Relaxed structures: I4/mmm TiH2(112) on Fm-3m Cu(110)

2 cells of TiH2(112) on 3 of Cu(110), with [1-10] along [1-1-2]; the film is strained by +0.6% and −3.2% in the plane and +1.7% along its normal. The learned potential PET-MAD placed the film on the substrate, for up to three pairs of terminations. DFT then relaxed up to 6 Å on each side of the interface, with the rest of the substrate held and the rest of the film rigid, and the same atoms of each slab alone.

The interface (30 Cu, 28 H and 14 Ti atoms), relaxed in r2SCAN+rVV10:
72
Lattice="2.5239 3.5694 0 -5.0479 3.5694 0 0 0 35.84" pbc="T T F"
Cu -1.258 1.783 6.794
Cu -3.782 5.352 6.794
Cu -1.258 5.352 6.794
Cu -5.044 3.568 7.929
Cu -2.52 3.568 7.929
Cu 0.004 3.568 7.929
Cu -1.257 1.785 9.226
Cu -3.781 5.354 9.226
Cu -1.257 5.354 9.226
Cu -5.046 3.569 10.461
Cu -2.523 3.569 10.461
Cu 0.001 3.569 10.461
Cu -1.262 1.785 11.7
Cu 1.262 1.785 11.7
Cu -1.262 5.354 11.7
Cu -2.529 3.565 12.944
Cu 0.002 3.573 12.942
Cu 2.523 3.569 12.967
Cu -1.251 1.79 14.198
Cu 1.26 1.784 14.219
Cu -1.279 5.347 14.2
Cu -2.541 3.55 15.418
Cu 0.009 3.585 15.413
Cu 2.521 3.569 15.495
Cu -1.257 1.809 16.716
Cu -1.281 5.325 16.724
Cu 1.26 1.785 16.756
Cu -2.578 3.551 17.849
Cu 0.04 3.578 17.837
Cu -0.005 0.009 18.008
Ti 1.265 1.8 19.613
H -3.091 3.549 19.588
H 0.591 3.636 19.584
H -0.631 1.839 19.736
H -1.888 5.343 19.731
Ti -1.243 3.591 20.02
Ti -1.245 0.914 21.23
H 0.643 0.946 21.223
Ti -3.829 2.725 21.212
H 1.85 2.694 21.22
H -1.953 2.662 21.394
H -0.606 4.56 21.398
H -0.694 1.833 22.841
Ti 1.207 1.849 22.842
H -3.226 3.626 22.834
H 0.59 3.645 22.843
H -1.943 5.441 22.833
Ti -1.314 3.635 22.893
Ti -1.373 1 24.409
H 0.523 1.004 24.41
Ti -3.897 2.785 24.409
H -2.001 2.789 24.41
H 1.779 2.781 24.409
H -0.745 4.565 24.409
Ti 1.074 1.948 25.934
Ti -1.45 3.733 25.934
H -0.823 1.934 25.963
H -3.347 3.718 25.963
H 0.455 3.741 25.966
H -2.069 5.526 25.966
H 0.377 1.038 27.418
H -2.147 2.822 27.418
H 1.703 2.913 27.413
H -0.821 4.697 27.413
Ti -1.485 1.084 27.564
Ti -4.009 2.869 27.564
Ti 1.034 1.982 28.755
Ti -1.49 3.767 28.755
H -0.845 2 29.141
H 0.388 3.747 29.143
H -3.369 3.785 29.141
H -2.136 5.532 29.143

The strained slab of I4/mmm TiH2(112) alone (28 H and 14 Ti atoms), relaxed in r2SCAN+rVV10:
42
Lattice="2.5239 3.5694 0 -5.0479 3.5694 0 0 0 23.04" pbc="T T F"
H -0.589 1.797 6.758
H -3.113 3.581 6.758
H 0.655 3.556 6.759
H -1.869 5.34 6.759
Ti -1.223 3.564 7.116
Ti -3.747 5.348 7.116
Ti -1.268 0.919 8.331
Ti -3.792 2.704 8.331
H 0.599 0.882 8.488
H -1.925 2.667 8.488
H 1.913 2.74 8.487
H -0.611 4.525 8.487
H -0.7 1.823 9.965
Ti 1.205 1.848 9.989
H -3.224 3.608 9.965
Ti -1.319 3.633 9.989
H 0.593 3.652 9.965
H -1.931 5.436 9.965
Ti -1.36 0.986 11.522
H 0.536 0.99 11.523
Ti -3.884 2.77 11.522
H -1.988 2.774 11.523
H 1.792 2.766 11.522
H -0.732 4.551 11.522
Ti 1.087 1.934 13.047
Ti -1.437 3.718 13.047
H -0.81 1.919 13.076
H -3.334 3.704 13.076
H 0.468 3.726 13.079
H -2.056 5.511 13.079
H 0.39 1.023 14.531
H -2.134 2.808 14.531
H 1.716 2.898 14.526
H -0.808 4.683 14.526
Ti -1.472 1.07 14.677
Ti -3.996 2.854 14.677
Ti 1.047 1.967 15.867
Ti -1.477 3.752 15.867
H -0.832 1.986 16.254
H 0.401 3.732 16.256
H -3.356 3.77 16.254
H -2.123 5.517 16.256
